Relaxed point defects in Co3Pt (P63/mmc)

Each is one defect in a periodic cell, named by the atoms that it adds and removes. Nearby atoms may have rearranged, and its site needn't be the most stable one. Unless it was free, the lattice is the bulk crystal's, which may come from another functional.

One Co vacancy (Co47Pt16, net moment 95.8 μB), relaxed in r2SCAN:
63
Lattice="-2.5969 4.4979 -8.2168 2.5969 -4.4979 -8.2168 -5.1938 -8.9959 0" pbc="T T T"
Co -3.966 -9.708 -13.352
Co -5.193 -7.591 -13.361
Pt -2.601 -7.444 -13.438
Co -1.392 -5.204 -13.354
Pt -0.001 -3.009 -13.356
Co -1.222 -0.714 -13.353
Co -3.81 -5.199 -13.346
Co -2.601 -3.085 -13.322
Co -3.949 -8.28 -11.326
Pt -5.19 -5.995 -11.307
Co -2.602 -5.894 -11.294
Co -3.843 -3.773 -11.266
Co -1.386 -3.784 -11.302
Pt -2.603 -1.484 -11.284
Co 0.002 -1.408 -11.301
Co -1.212 0.706 -11.292
Co -1.213 -9.696 -9.25
Co -5.191 -7.591 -9.255
Co -0.004 -7.583 -9.274
Pt 0.001 -3.005 -9.254
Co -2.596 -12.089 -9.235
Co -3.972 -9.705 -9.241
Pt -2.596 -7.501 -9.242
Co -6.563 -5.21 -9.244
Co -3.823 -5.204 -9.241
Co -1.378 -5.206 -9.239
Co 1.375 -5.212 -9.243
Co -2.6 -3.082 -9.228
Pt -5.198 -2.946 -9.159
Co -3.989 -0.706 -9.242
Co -1.217 -0.714 -9.236
Pt -2.598 1.489 -9.24
Pt -2.54 -10.508 -7.19
Co -3.967 -8.303 -7.19
Co -1.213 -8.32 -7.19
Pt -5.192 -6.021 -7.19
Pt -0.002 -6.019 -7.19
Co -2.591 -5.921 -7.19
Co -6.586 -3.842 -7.19
Co -3.803 -3.832 -7.19
Co -1.365 -3.8 -7.19
Co 1.367 -3.806 -7.19
Pt -2.648 -1.504 -7.19
Co 0.006 -1.423 -7.19
Co -3.988 0.679 -7.19
Co -1.216 0.694 -7.19
Co -2.604 3.071 -7.19
Co -2.6 -3.082 -5.151
Co -3.972 -9.705 -5.139
Co -5.191 -7.591 -5.125
Pt -2.596 -7.501 -5.137
Co -3.823 -5.204 -5.139
Co -1.378 -5.206 -5.14
Pt 0.001 -3.005 -5.126
Co -1.217 -0.714 -5.143
Co -3.949 -8.28 -3.053
Pt -5.19 -5.995 -3.073
Co -2.602 -5.894 -3.085
Co -3.843 -3.773 -3.114
Co -1.386 -3.784 -3.077
Pt -2.603 -1.484 -3.096
Co 0.002 -1.408 -3.078
Co -1.212 0.706 -3.087

One Pt vacancy (Co48Pt15, net moment 97 μB), relaxed in r2SCAN:
63
Lattice="-2.5969 4.4979 -8.2168 2.5969 -4.4979 -8.2168 -5.1938 -8.9959 0" pbc="T T T"
Co -3.97 -9.698 -13.35
Co -5.192 -7.546 -13.393
Pt -2.605 -7.491 -13.357
Co -3.853 -5.223 -13.394
Co -1.38 -5.204 -13.351
Co -2.6 -3.091 -13.351
Pt 0.001 -2.998 -13.36
Co -1.217 -0.701 -13.35
Co -3.977 -8.293 -11.298
Pt -5.195 -5.998 -11.301
Co -2.601 -5.905 -11.302
Co -3.818 -3.798 -11.302
Co -1.372 -3.791 -11.299
Pt -2.596 -1.499 -11.298
Co 0.004 -1.411 -11.295
Co -1.22 0.709 -11.301
Co -2.595 -12.044 -9.204
Co -3.938 -9.719 -9.204
Co -1.256 -9.721 -9.202
Co -5.19 -7.585 -9.246
Co -0.003 -7.589 -9.245
Pt -2.597 -7.507 -9.239
Co -6.567 -5.2 -9.246
Co -3.822 -5.205 -9.246
Co -1.377 -5.204 -9.247
Co 1.38 -5.199 -9.246
Co -2.598 -3.088 -9.247
Pt -5.202 -2.993 -9.239
Pt 0.009 -2.993 -9.235
Co -3.977 -0.706 -9.245
Co -1.216 -0.704 -9.246
Pt -2.596 1.5 -9.236
Co -3.947 -8.325 -7.19
Co -1.246 -8.325 -7.19
Pt -5.196 -5.998 -7.19
Pt 0.002 -5.997 -7.19
Co -2.597 -5.907 -7.19
Co -6.587 -3.754 -7.19
Co -3.817 -3.793 -7.19
Co -1.377 -3.794 -7.19
Co 1.394 -3.753 -7.19
Pt -2.596 -1.497 -7.19
Co -5.236 -1.415 -7.19
Co 0.044 -1.414 -7.19
Co -3.986 0.698 -7.19
Co -1.208 0.697 -7.19
Co -2.597 3.103 -7.19
Co -3.938 -9.719 -5.176
Co -5.19 -7.585 -5.133
Pt -2.597 -7.507 -5.141
Co -3.822 -5.205 -5.133
Co -1.377 -5.204 -5.133
Co -2.598 -3.088 -5.133
Pt 0.009 -2.993 -5.144
Co -1.216 -0.704 -5.133
Co -3.977 -8.293 -3.081
Pt -5.195 -5.998 -3.079
Co -2.601 -5.905 -3.078
Co -3.818 -3.798 -3.078
Co -1.372 -3.791 -3.08
Pt -2.596 -1.499 -3.081
Co 0.004 -1.411 -3.084
Co -1.22 0.709 -3.079
